Relaxed structures from a DFT study of interstitial H in amorphous In-Ga-Zn oxide (In:Ga:Zn = 1:4:1)

They can include metastable forms and reference structures, such as a clean host or a free molecule. Learned potentials proposed many of the starting structures, and made any amorphous part.

A periodic cell (Ga48HIn12O102Zn12, charge -1), relaxed in r2SCAN:
175
Lattice="12.8658 0 0 0 12.8658 0 0 0 12.8658" pbc="T T T"
O 4.718 6.366 0.09
O 10.278 1.49 0.154
O 7.79 12.088 0.171
Ga 9.74 6.674 0.317
O 12.51 3.487 0.415
Zn 8.174 10.1 0.437
O 7.389 2.022 0.518
O 1.704 6.823 0.598
In 6.635 7.165 0.617
Ga 8.683 0.696 0.721
O 4.187 0.514 0.823
Ga 7.973 3.893 0.761
Zn 4.688 4.554 0.814
O 11.5 6.917 0.839
Ga 4.068 11.281 0.771
O 9.653 4.799 0.906
O 0.142 9.205 0.946
O 2.219 11.634 1.11
Ga 5.694 1.589 1.301
Ga 11.538 2.183 1.331
Zn 12.039 5.119 1.282
O 6.578 9.109 1.349
In 2.045 0.898 1.47
O 6.701 5.19 1.474
O 12.813 0.942 1.838
O 3.089 4.521 1.941
O 9.286 10.06 2.025
O 9.045 7.003 2.137
Ga 1.925 5.9 2.151
O 5.329 3.092 2.305
O 9.293 0.388 2.476
O 4.421 10.723 2.539
Ga 12.51 9.546 2.625
O 8.152 3.393 2.688
O 11.785 11.307 2.657
O 6.38 0.576 2.767
O 11.005 3.06 2.848
O 0.352 5.274 2.805
Ga 9.944 11.563 2.776
Ga 5.764 9.467 2.929
Ga 9.535 8.503 2.999
O 2.442 2.112 3.1
In 9.464 5.058 3.075
O 2.838 7.209 3.142
Zn 2.565 10.867 3.095
Ga 3.777 3.412 3.33
Ga 6.514 4.31 3.327
Ga 12.827 12.666 3.29
O 1.216 9.658 3.554
O 5.682 7.766 3.712
O 11.21 8.779 3.681
O 1.74 12.558 3.669
In 8.082 1.591 3.872
O 4.828 4.876 4.061
Ga 4.29 6.584 4.089
Ga 5.75 12.37 4.114
O 7.611 5.579 4.221
O 6.527 10.685 4.168
O 8.33 8.657 4.419
Ga 11.322 2.255 4.465
Ga 1.976 8.229 4.516
Ga 2.822 0.987 4.596
O 10.631 5.694 4.6
O 9.488 11.406 4.575
O 11.809 0.438 4.663
O 4.25 2.2 4.783
O 0.348 7.447 4.773
In 12.752 5.4 4.856
O 6.91 3.143 4.974
Ga 7.247 7.243 4.954
O 4.081 12.369 4.973
Ga 8.07 10.327 5.138
O 9.665 2.065 5.225
O 3.306 9.385 5.221
O 6.825 0.465 5.384
O 12.514 3.277 5.368
Ga 11.934 8.687 5.503
Ga 10.957 11.888 5.63
O 3.367 6.913 5.684
O 12.191 10.564 5.747
Ga 5.74 2.015 5.826
O 1.767 4.828 5.925
Zn 7.726 4.537 6.127
Ga 3.543 11.009 6.134
O 1.94 1.516 6.202
Ga 1.136 3.197 6.442
Ga 10.18 6.105 6.404
O 6.094 7.601 6.36
O 8.394 6.637 6.461
Ga 4.425 8.351 6.511
O 10.531 8.161 6.598
O 1.823 11.537 6.617
O 11.963 5.831 6.888
O 8.103 10.67 6.914
Ga 9.759 2.541 7.047
O 9.453 4.341 7.024
O 0.493 8.607 6.973
Zn 8.002 12.705 7.045
O 4.835 10.128 7.088
O 10.226 12.526 7.139
Ga 2.753 5.919 7.217
Ga 0.561 10.373 7.381
O 5.191 2.244 7.53
O 6.421 5.054 7.493
Ga 1.951 0.292 7.573
O 8.287 1.659 7.687
Zn 9.416 9.217 7.808
Ga 7.14 6.806 7.852
Ga 12.776 7.119 7.885
O 11.275 1.979 7.954
O 3.542 4.446 8.069
O 3.839 7.509 8.064
O 6.411 12.539 8.247
O 0.96 3.259 8.296
O 3.574 12.556 8.284
Ga 5.357 3.95 8.442
In 6.409 10.458 8.445
Ga 11.502 12.848 8.423
O 1.47 6.377 8.549
O 7.48 8.615 8.492
O 12.116 10.941 8.522
O 0.54 0.384 8.697
Ga 5.083 0.877 8.871
O 1.922 9.968 8.944
Ga 12.12 3.178 9.043
Ga 2.555 3.467 9.277
O 11.759 7.636 9.329
Ga 3.025 8.504 9.343
Ga 8.008 1.584 9.495
O 11.174 4.65 9.531
O 7.923 6.348 9.509
Ga 3.111 11.291 9.588
O 3.511 1.975 9.675
O 6.423 2.523 9.716
O 9.798 9.656 9.746
O 4.346 9.907 9.838
O 10.979 0.01 10.193
O 9.289 2.734 10.159
O 5.143 4.723 10.184
In 8.983 4.754 10.226
In 11.956 9.662 10.177
Ga 11.559 6.193 10.447
O 8.233 0.094 10.536
Zn 1.665 6.095 10.532
In 8.154 8.286 10.504
O 6.947 10.414 10.564
O 5.292 0.208 10.663
O 12.486 2.275 10.697
Zn 9.602 11.498 10.739
In 0.445 0.188 10.815
O 3.139 7.33 10.767
O 1.966 4.15 10.883
Zn 4.935 6.449 10.885
O 2.454 12.174 11.048
Zn 10.532 1.666 11.121
Ga 6.058 3.51 11.235
O 9.959 6.299 11.328
O 0.579 8.668 11.317
O 6.055 7.989 11.356
Ga 6.759 12.139 11.409
Ga 5.266 9.664 11.45
O 12.657 11.269 11.543
In 3.707 1.173 11.617
O 0.064 5.979 11.591
O 7.562 4.373 11.849
Ga 0.764 3.208 11.888
H 9.58 10.572 12.118
O 1.691 1.598 12.338
O 4.908 2.849 12.509
In 1.372 10.327 12.48
O 5.452 11.163 12.492
O 8.457 8.001 12.6
O 3.463 9.588 12.642
Ga 0.13 7.568 12.795
Zn 3.273 7.674 12.811

A periodic cell (Ga48HIn12O102Zn12, charge -1), relaxed in HSE06:
175
Lattice="12.8658 0 0 0 12.8658 0 0 0 12.8658" pbc="T T T"
O 4.723 6.387 0.087
O 10.286 1.464 0.157
O 7.778 12.118 0.156
Ga 9.748 6.66 0.328
O 12.505 3.477 0.396
O 7.394 2.04 0.544
Zn 8.152 10.13 0.462
O 1.705 6.856 0.63
In 6.634 7.167 0.599
Ga 8.679 0.71 0.729
Ga 4.062 11.257 0.746
O 4.204 0.512 0.802
Ga 7.96 3.907 0.777
Zn 4.684 4.566 0.815
O 11.508 6.888 0.843
O 9.633 4.806 0.936
O 0.105 9.21 0.953
O 2.221 11.647 1.098
Ga 5.694 1.591 1.306
Ga 11.553 2.165 1.317
Zn 12.049 5.095 1.307
In 2.061 0.895 1.447
O 6.596 9.089 1.367
O 6.695 5.206 1.479
O 12.835 0.932 1.818
O 3.088 4.521 1.941
O 9.283 10.077 2.035
O 9.066 7.024 2.146
Ga 1.932 5.902 2.159
O 5.334 3.097 2.303
O 9.268 0.388 2.483
O 4.407 10.683 2.508
Ga 12.498 9.556 2.635
O 8.148 3.417 2.709
O 11.781 11.317 2.665
O 6.376 0.594 2.782
O 11.02 3.029 2.831
O 0.367 5.271 2.82
Ga 9.943 11.577 2.784
Ga 5.761 9.466 2.93
Ga 9.53 8.524 3.01
O 2.475 2.084 3.074
In 9.429 5.099 3.082
Zn 2.556 10.874 3.067
O 2.837 7.194 3.168
Ga 3.783 3.405 3.318
Ga 6.507 4.321 3.332
Ga 12.834 12.676 3.277
O 1.22 9.65 3.532
O 5.666 7.785 3.747
O 11.206 8.788 3.692
O 1.736 12.552 3.673
In 8.077 1.615 3.872
O 4.821 4.875 4.047
Ga 4.291 6.582 4.109
Ga 5.762 12.387 4.127
O 7.591 5.6 4.223
O 6.528 10.7 4.154
O 8.319 8.668 4.425
Ga 11.317 2.253 4.455
Ga 1.965 8.232 4.505
O 11.81 0.438 4.648
Ga 2.826 0.976 4.583
O 10.632 5.679 4.588
O 9.496 11.403 4.579
O 4.242 2.197 4.785
O 0.346 7.451 4.788
In 12.752 5.402 4.859
O 6.902 3.153 4.977
Ga 7.236 7.258 4.97
O 4.082 12.353 4.958
Ga 8.067 10.341 5.132
O 9.665 2.05 5.22
O 3.29 9.357 5.242
O 6.823 0.487 5.385
O 12.507 3.274 5.36
Ga 11.93 8.686 5.516
Ga 10.97 11.89 5.622
O 3.387 6.886 5.706
Ga 5.731 2.03 5.825
O 12.194 10.56 5.756
O 1.756 4.815 5.927
Zn 7.717 4.545 6.133
Ga 3.543 10.99 6.118
O 1.934 1.505 6.182
Ga 1.126 3.184 6.429
Ga 10.179 6.093 6.388
O 6.097 7.599 6.386
O 8.398 6.636 6.457
Ga 4.42 8.334 6.527
O 10.526 8.158 6.6
O 1.832 11.516 6.624
O 11.956 5.838 6.872
O 8.095 10.675 6.907
Ga 9.766 2.537 7.039
O 9.459 4.331 6.989
O 0.476 8.603 6.992
O 4.832 10.12 7.081
O 10.243 12.519 7.13
Zn 7.987 12.716 7.053
Ga 2.743 5.903 7.216
Ga 0.559 10.366 7.39
Ga 1.94 0.282 7.55
O 5.209 2.253 7.535
O 6.438 5.059 7.521
O 8.309 1.656 7.704
Zn 9.415 9.21 7.814
Ga 7.167 6.804 7.862
Ga 12.768 7.108 7.887
O 11.27 1.976 7.961
O 3.549 4.447 8.075
O 3.807 7.522 8.074
O 6.387 12.53 8.232
O 0.968 3.222 8.283
O 3.555 12.576 8.287
In 6.412 10.458 8.416
Ga 11.496 12.835 8.425
Ga 5.364 3.954 8.453
O 1.453 6.34 8.534
O 7.486 8.617 8.501
O 12.115 10.926 8.532
O 0.532 0.362 8.677
Ga 5.077 0.877 8.866
Ga 12.134 3.159 9.046
O 1.916 9.979 8.958
Ga 2.556 3.458 9.264
O 11.774 7.619 9.342
Ga 3.027 8.529 9.353
Ga 8.019 1.608 9.506
O 11.204 4.632 9.542
O 7.985 6.358 9.506
Ga 3.099 11.31 9.586
O 3.543 1.996 9.681
O 6.436 2.542 9.719
O 9.806 9.637 9.763
O 4.332 9.927 9.832
O 9.294 2.747 10.188
O 5.16 4.74 10.185
In 11.961 9.65 10.176
O 10.972 12.861 10.189
In 8.998 4.758 10.266
O 8.225 0.098 10.514
Zn 1.668 6.089 10.512
Ga 11.582 6.174 10.456
In 8.161 8.287 10.505
O 6.937 10.433 10.528
O 5.297 0.224 10.662
O 12.507 2.242 10.695
Zn 9.581 11.491 10.724
In 0.457 0.175 10.788
O 3.127 7.342 10.762
O 1.949 4.14 10.859
Zn 4.918 6.463 10.886
O 2.456 12.219 11.027
Zn 10.54 1.65 11.122
Ga 6.062 3.522 11.234
O 6.056 8.004 11.339
O 0.548 8.678 11.341
O 9.998 6.257 11.353
Ga 5.288 9.679 11.408
Ga 6.756 12.149 11.394
O 12.67 11.275 11.529
In 3.72 1.191 11.613
O 0.089 5.989 11.597
Ga 0.774 3.193 11.884
O 7.563 4.374 11.86
H 9.523 10.54 12.114
O 1.725 1.618 12.345
O 4.917 2.863 12.507
In 1.337 10.322 12.506
O 5.462 11.143 12.484
O 8.445 7.939 12.583
O 3.421 9.611 12.627
Ga 0.125 7.562 12.808
Zn 3.266 7.691 12.801

A periodic cell (Ga48HIn12O102Zn12, charge -1), relaxed in r2SCAN:
175
Lattice="12.8658 0 0 0 12.8658 0 0 0 12.8658" pbc="T T T"
O 8.1 11.893 0.015
O 4.675 6.345 0.065
O 10.222 1.598 0.176
O 12.52 3.547 0.416
Ga 9.71 6.669 0.382
O 7.404 1.91 0.549
In 6.575 7.124 0.605
O 1.657 7.064 0.729
Zn 7.986 10.034 0.739
Ga 10.986 10.926 0.739
O 4.187 0.496 0.815
Ga 8.738 0.604 0.754
Ga 7.979 3.84 0.787
Zn 4.686 4.53 0.801
O 12.658 9.387 0.82
Ga 4.111 11.304 0.777
O 9.631 4.784 0.911
O 11.493 6.925 0.852
O 2.231 11.64 1.086
Ga 5.694 1.564 1.316
Ga 11.518 2.26 1.325
Zn 12.076 5.162 1.32
In 2.009 0.899 1.455
O 6.676 5.171 1.495
O 6.489 9.033 1.466
O 9.629 9.867 1.694
O 12.772 0.985 1.773
O 3.08 4.539 1.914
Ga 1.956 5.951 2.158
O 9.101 6.962 2.229
O 5.322 3.075 2.3
O 4.374 10.72 2.547
O 11.914 11.25 2.463
O 9.271 0.514 2.554
Ga 12.571 9.515 2.649
O 8.131 3.404 2.711
O 6.359 0.528 2.763
O 0.392 5.32 2.828
O 11.02 3.137 2.856
Ga 9.641 8.534 2.958
Ga 5.641 9.436 3.018
H 9.375 12.512 3.043
O 2.412 2.126 3.072
In 9.49 5.031 3.1
Zn 2.524 10.94 3.082
O 2.927 7.179 3.178
Ga 12.724 12.674 3.197
Ga 3.761 3.399 3.302
Ga 6.514 4.328 3.333
O 1.334 9.54 3.421
O 1.66 12.591 3.625
O 11.306 8.716 3.701
O 5.689 7.756 3.825
In 8.039 1.608 3.93
O 4.826 4.828 4.076
Ga 5.687 12.379 4.124
Ga 4.329 6.534 4.165
O 6.441 10.688 4.165
O 7.607 5.59 4.321
O 8.384 8.729 4.37
O 9.385 11.626 4.43
Ga 11.319 2.283 4.462
Ga 2.058 8.207 4.527
O 11.792 0.472 4.61
Ga 2.757 0.987 4.574
O 10.66 5.649 4.632
O 4.214 2.172 4.757
O 0.441 7.444 4.843
In 12.785 5.412 4.88
Ga 8.097 10.478 4.948
O 6.868 3.136 4.981
Ga 7.291 7.311 4.976
O 4.009 12.357 4.963
O 9.657 2.158 5.231
O 3.341 9.381 5.254
O 6.766 0.467 5.399
O 12.525 3.29 5.371
Ga 12.013 8.72 5.492
Ga 10.858 11.912 5.489
O 3.417 6.907 5.74
O 12.138 10.61 5.728
Ga 5.684 2.01 5.825
O 1.788 4.833 5.949
Zn 7.697 4.518 6.114
O 1.924 1.528 6.198
Ga 3.525 11.012 6.169
Ga 10.219 6.063 6.415
O 6.151 7.65 6.438
Ga 1.133 3.208 6.458
O 8.474 6.822 6.54
O 10.66 8.084 6.573
Ga 4.456 8.364 6.562
O 1.794 11.539 6.624
O 8.064 10.613 6.781
O 11.997 5.798 6.939
O 9.405 4.392 7.042
O 0.483 8.668 7.004
Zn 8.069 12.705 7.022
Ga 9.755 2.584 7.06
O 4.833 10.152 7.132
O 10.214 12.551 7.08
Zn 9.094 8.902 7.218
Ga 2.73 5.944 7.251
Ga 0.492 10.431 7.415
O 5.169 2.27 7.532
O 6.441 5.069 7.496
Ga 1.933 0.302 7.562
O 8.287 1.684 7.682
Ga 7.154 6.799 7.909
Ga 12.72 7.18 7.892
O 11.26 2.016 7.969
O 3.538 4.484 8.107
O 3.847 7.536 8.112
O 0.963 3.269 8.313
O 3.581 12.588 8.255
O 6.478 12.564 8.255
Ga 5.351 3.969 8.438
In 6.474 10.478 8.405
Ga 11.435 12.833 8.432
O 7.627 8.66 8.532
O 1.443 6.452 8.552
O 12.029 10.938 8.571
O 0.509 0.365 8.672
Ga 5.116 0.89 8.875
Ga 12.111 3.222 9.048
O 1.911 10.021 8.955
Ga 2.557 3.476 9.299
O 11.711 7.694 9.357
Ga 3.002 8.549 9.361
Ga 8.026 1.593 9.494
O 11.172 4.695 9.561
O 7.872 6.38 9.585
Ga 3.128 11.332 9.574
O 3.524 1.991 9.692
O 6.404 2.481 9.719
O 4.327 9.934 9.861
O 9.291 2.784 10.13
O 11.024 0.09 10.246
O 5.185 4.736 10.18
In 8.971 4.793 10.281
In 11.926 9.692 10.258
Zn 1.653 6.131 10.506
Ga 11.546 6.239 10.476
O 6.928 10.417 10.523
O 8.27 0.159 10.602
In 8.221 8.353 10.588
O 5.278 0.145 10.651
O 12.496 2.34 10.706
O 9.866 9.784 10.676
In 0.438 0.251 10.793
O 3.136 7.35 10.773
O 1.973 4.198 10.893
Zn 4.94 6.476 10.854
O 2.457 12.202 11.038
Zn 10.531 1.758 11.143
Ga 6.056 3.489 11.228
Zn 9.764 11.671 11.242
O 0.64 8.716 11.326
O 9.949 6.339 11.364
O 6.043 8.017 11.369
Ga 5.278 9.702 11.449
Ga 6.805 12.118 11.355
In 3.716 1.163 11.616
O 0.079 6.059 11.605
O 12.699 11.336 11.587
Ga 0.782 3.244 11.901
O 7.556 4.316 11.884
O 1.704 1.631 12.331
In 1.44 10.369 12.433
O 4.916 2.829 12.508
O 3.518 9.631 12.632
O 5.59 11.158 12.58
O 8.374 7.926 12.688
Ga 0.08 7.638 12.785
Zn 3.265 7.697 12.782

A periodic cell (Ga48HIn12O102Zn12, charge -1), relaxed in HSE06:
175
Lattice="12.8658 0 0 0 12.8658 0 0 0 12.8658" pbc="T T T"
O 4.691 6.364 0.066
O 8 11.979 0.08
O 10.243 1.572 0.184
O 12.522 3.538 0.396
Ga 9.727 6.634 0.376
O 7.404 1.957 0.58
In 6.588 7.13 0.59
O 1.671 7.041 0.728
O 4.205 0.485 0.801
Ga 8.729 0.653 0.775
Ga 7.957 3.865 0.804
Zn 4.685 4.544 0.809
O 11.507 6.892 0.846
O 12.689 9.349 0.827
Ga 10.892 10.978 0.757
Ga 4.094 11.28 0.755
O 9.614 4.775 0.939
Zn 7.874 10.195 0.854
O 2.226 11.649 1.067
Ga 5.689 1.573 1.323
Ga 11.536 2.254 1.32
Zn 12.096 5.141 1.339
In 2.02 0.892 1.437
O 6.668 5.191 1.509
O 6.502 9.013 1.499
O 9.56 9.892 1.7
O 12.792 0.983 1.762
O 3.087 4.542 1.929
Ga 1.963 5.95 2.166
O 9.121 6.972 2.226
O 5.327 3.084 2.306
O 11.908 11.254 2.433
O 4.344 10.671 2.516
O 9.235 0.533 2.58
Ga 12.556 9.518 2.637
O 8.125 3.435 2.741
O 6.349 0.558 2.783
O 11.031 3.117 2.848
O 0.409 5.31 2.843
O 2.455 2.094 3.047
Ga 9.617 8.55 2.952
Ga 5.62 9.431 3.03
In 9.468 5.061 3.104
Zn 2.506 10.936 3.056
H 9.345 12.538 3.073
O 2.914 7.178 3.198
Ga 12.725 12.671 3.177
Ga 3.771 3.395 3.301
Ga 6.507 4.35 3.342
O 1.309 9.552 3.431
O 1.653 12.585 3.619
O 11.284 8.739 3.69
In 8.028 1.647 3.942
O 5.664 7.773 3.863
O 4.818 4.837 4.072
O 6.441 10.711 4.136
Ga 5.701 12.405 4.144
Ga 4.315 6.537 4.182
O 7.592 5.614 4.327
O 8.364 8.737 4.37
O 9.384 11.618 4.425
Ga 11.312 2.277 4.455
Ga 2.036 8.216 4.523
O 11.784 0.463 4.583
Ga 2.761 0.974 4.559
O 10.66 5.635 4.62
O 4.204 2.177 4.772
O 0.425 7.447 4.836
In 12.782 5.409 4.882
Ga 8.087 10.486 4.941
O 4.012 12.346 4.948
O 6.857 3.155 4.995
Ga 7.278 7.325 4.994
O 9.658 2.142 5.237
O 3.33 9.359 5.266
O 6.766 0.494 5.409
O 12.522 3.282 5.362
Ga 12 8.722 5.483
Ga 10.858 11.91 5.476
O 12.133 10.607 5.728
Ga 5.675 2.031 5.833
O 3.42 6.892 5.758
O 1.778 4.819 5.947
Zn 7.691 4.539 6.121
O 1.917 1.512 6.174
Ga 3.528 10.996 6.152
Ga 1.129 3.191 6.441
Ga 10.218 6.064 6.397
O 8.476 6.825 6.54
O 6.152 7.65 6.463
O 10.649 8.087 6.556
Ga 4.452 8.352 6.574
O 1.807 11.519 6.625
O 8.053 10.615 6.77
O 11.991 5.809 6.914
O 9.412 4.388 7.012
O 0.474 8.664 6.999
Zn 8.07 12.713 7.037
Ga 9.764 2.587 7.06
O 4.837 10.15 7.12
O 10.226 12.535 7.072
Ga 2.719 5.929 7.246
Zn 9.092 8.909 7.223
Ga 0.49 10.422 7.41
Ga 1.935 0.289 7.538
O 5.198 2.286 7.548
O 6.458 5.082 7.525
O 8.324 1.674 7.719
Ga 7.18 6.804 7.924
Ga 12.72 7.173 7.881
O 11.265 2.01 7.965
O 3.544 4.488 8.11
O 3.822 7.549 8.116
O 0.986 3.226 8.297
O 3.575 12.609 8.258
O 6.474 12.559 8.261
Ga 5.354 3.983 8.443
In 6.474 10.482 8.392
Ga 11.442 12.821 8.417
O 1.43 6.419 8.532
O 7.628 8.67 8.541
O 0.509 0.344 8.644
O 12.034 10.921 8.572
Ga 5.13 0.899 8.89
Ga 12.139 3.194 9.043
O 1.912 10.028 8.959
Ga 2.568 3.461 9.286
O 11.725 7.67 9.354
Ga 3.009 8.57 9.367
Ga 8.052 1.596 9.525
O 11.21 4.665 9.544
O 7.931 6.395 9.585
Ga 3.116 11.348 9.566
O 3.569 2.011 9.704
O 6.426 2.463 9.742
O 4.319 9.956 9.853
O 11.037 0.092 10.225
O 9.297 2.793 10.173
O 5.207 4.737 10.181
In 11.929 9.667 10.249
In 8.979 4.795 10.316
Zn 1.668 6.12 10.483
Ga 11.579 6.202 10.46
O 6.924 10.43 10.509
O 8.288 0.143 10.615
In 8.214 8.366 10.596
O 5.288 0.149 10.669
O 12.53 2.305 10.7
O 9.872 9.771 10.654
In 0.452 0.227 10.757
O 3.136 7.356 10.763
O 1.969 4.181 10.868
Zn 4.934 6.477 10.86
O 2.459 12.251 11.008
Zn 10.558 1.753 11.148
Ga 6.061 3.484 11.231
Zn 9.797 11.667 11.198
O 0.618 8.709 11.331
O 10.013 6.262 11.38
O 6.04 8.031 11.355
Ga 5.28 9.706 11.418
Ga 6.805 12.122 11.358
O 12.717 11.327 11.548
In 3.727 1.171 11.617
O 0.108 6.05 11.593
Ga 0.799 3.229 11.897
O 7.547 4.323 11.893
O 1.74 1.648 12.345
O 4.921 2.837 12.512
In 1.393 10.347 12.463
O 8.373 7.814 12.644
O 3.473 9.644 12.609
O 5.587 11.117 12.581
Ga 0.09 7.61 12.784
Zn 3.262 7.703 12.77

A periodic cell (Ga48HIn12O102Zn12, charge -1), relaxed in r2SCAN:
175
Lattice="12.8658 0 0 0 12.8658 0 0 0 12.8658" pbc="T T T"
O 4.66 6.392 0.104
O 10.307 1.519 0.165
Ga 9.734 6.731 0.323
O 12.506 3.567 0.381
O 7.416 1.92 0.485
Zn 8.059 10.004 0.548
In 6.603 7.137 0.607
Ga 8.746 0.631 0.685
Ga 8.001 3.869 0.744
O 1.666 7.065 0.68
O 4.233 0.513 0.833
Zn 4.671 4.556 0.803
O 11.501 7.061 0.802
Ga 4.119 11.332 0.764
O 9.663 4.825 0.895
O 0.034 9.473 0.857
O 2.262 11.681 1.141
Zn 12.113 5.266 1.16
Ga 5.72 1.588 1.304
Ga 11.559 2.267 1.327
O 6.69 5.167 1.44
O 6.519 9.059 1.384
In 2.072 0.941 1.498
O 12.824 1.019 1.861
O 3.076 4.557 1.936
O 9.322 10.039 2.016
Ga 1.933 5.965 2.123
O 9.061 7.009 2.138
O 5.322 3.083 2.307
O 9.265 0.352 2.462
O 4.423 10.739 2.544
O 8.145 3.37 2.645
Ga 12.505 9.608 2.605
O 11.778 11.364 2.675
O 6.396 0.541 2.752
O 0.34 5.356 2.761
Ga 9.937 11.551 2.798
O 10.974 3.076 2.861
In 9.495 5.029 3.048
Ga 9.574 8.487 3.021
Ga 5.707 9.446 2.959
O 2.42 2.149 3.142
Zn 2.552 10.897 3.064
O 2.861 7.214 3.162
Ga 3.769 3.427 3.332
Ga 6.518 4.3 3.309
Ga 12.822 12.73 3.298
O 1.227 9.644 3.492
O 5.677 7.739 3.705
O 11.243 8.813 3.691
O 1.729 12.577 3.685
In 8.08 1.573 3.857
O 4.835 4.865 4.063
Ga 4.291 6.568 4.124
Ga 5.732 12.36 4.109
O 7.63 5.559 4.193
O 6.516 10.675 4.154
O 8.334 8.648 4.411
Ga 11.31 2.264 4.47
Ga 1.973 8.241 4.495
Ga 2.82 0.996 4.619
O 10.63 5.707 4.581
O 9.489 11.403 4.596
O 11.801 0.451 4.691
O 4.263 2.189 4.777
In 12.754 5.414 4.83
O 0.361 7.467 4.831
Ga 7.247 7.223 4.93
O 6.92 3.129 4.95
O 4.067 12.363 4.976
Ga 8.054 10.323 5.117
O 9.655 2.059 5.227
O 3.289 9.383 5.211
O 12.512 3.289 5.35
O 6.824 0.45 5.372
Ga 11.945 8.707 5.543
O 3.353 6.907 5.702
Ga 10.963 11.89 5.657
Ga 5.752 2.005 5.818
O 12.191 10.569 5.824
O 1.765 4.821 5.911
Zn 7.732 4.518 6.111
Ga 3.504 11.007 6.131
O 1.93 1.513 6.219
O 6.054 7.543 6.31
Ga 1.126 3.196 6.434
Ga 10.172 6.106 6.385
O 8.375 6.63 6.454
Ga 4.415 8.344 6.513
O 10.502 8.14 6.569
O 1.796 11.538 6.649
O 11.952 5.811 6.871
O 8.056 10.646 6.895
O 9.455 4.337 7.022
Ga 9.772 2.537 7.051
O 0.443 8.608 7.059
O 4.8 10.122 7.077
Zn 7.989 12.687 7.054
Ga 2.748 5.903 7.214
O 10.239 12.488 7.187
O 5.208 2.238 7.52
O 6.417 5.021 7.475
Ga 0.582 10.363 7.499
Ga 1.919 0.297 7.604
O 8.288 1.652 7.663
Zn 9.27 9.148 7.695
Ga 7.09 6.767 7.831
Ga 12.765 7.069 7.893
O 11.28 1.966 7.971
O 3.547 4.44 8.069
O 3.848 7.503 8.081
O 6.389 12.518 8.226
O 0.972 3.225 8.29
O 3.576 12.598 8.277
Ga 5.356 3.935 8.45
In 6.363 10.445 8.448
O 1.459 6.33 8.54
O 7.322 8.562 8.463
Ga 11.522 12.84 8.46
O 12.151 10.918 8.679
O 0.537 0.354 8.768
Ga 5.089 0.881 8.861
O 2.018 10.009 8.92
Ga 12.158 3.128 9.083
Ga 2.556 3.465 9.278
O 11.701 7.538 9.327
Ga 3.094 8.552 9.347
Ga 8.015 1.622 9.47
O 7.939 6.335 9.483
O 11.226 4.606 9.601
O 9.589 9.635 9.583
Ga 3.191 11.326 9.589
O 3.578 2.022 9.694
O 6.447 2.583 9.693
O 4.435 9.934 9.832
In 11.682 9.491 10.132
O 9.313 2.732 10.152
O 5.148 4.761 10.187
In 8.998 4.752 10.22
O 10.982 12.846 10.235
O 8.235 0.1 10.45
Zn 1.679 6.118 10.509
Ga 11.572 6.143 10.518
In 8.075 8.276 10.468
O 6.986 10.404 10.568
Zn 9.535 11.481 10.63
O 5.364 0.241 10.666
O 12.517 2.236 10.732
O 1.91 4.185 10.849
O 3.11 7.395 10.785
Zn 4.883 6.471 10.905
In 0.31 0.018 10.954
Zn 10.563 1.681 11.13
O 2.649 12.155 11.103
Ga 6.062 3.539 11.226
O 0.524 8.955 11.282
O 9.955 6.288 11.354
O 6.027 8.002 11.379
Ga 6.817 12.129 11.372
Ga 5.275 9.708 11.507
In 3.752 1.183 11.624
O 0.117 6.181 11.627
O 7.591 4.348 11.846
O 10.592 10.264 11.831
Ga 0.807 3.167 11.903
O 1.855 1.733 12.441
In 1.316 10.639 12.381
O 4.949 2.87 12.518
O 8.423 8.045 12.594
O 3.542 9.686 12.603
H 11.126 10.526 12.592
O 5.624 11.196 12.589
Ga 0.124 7.8 12.769
Zn 3.267 7.785 12.822
O 8.2 11.901 12.802
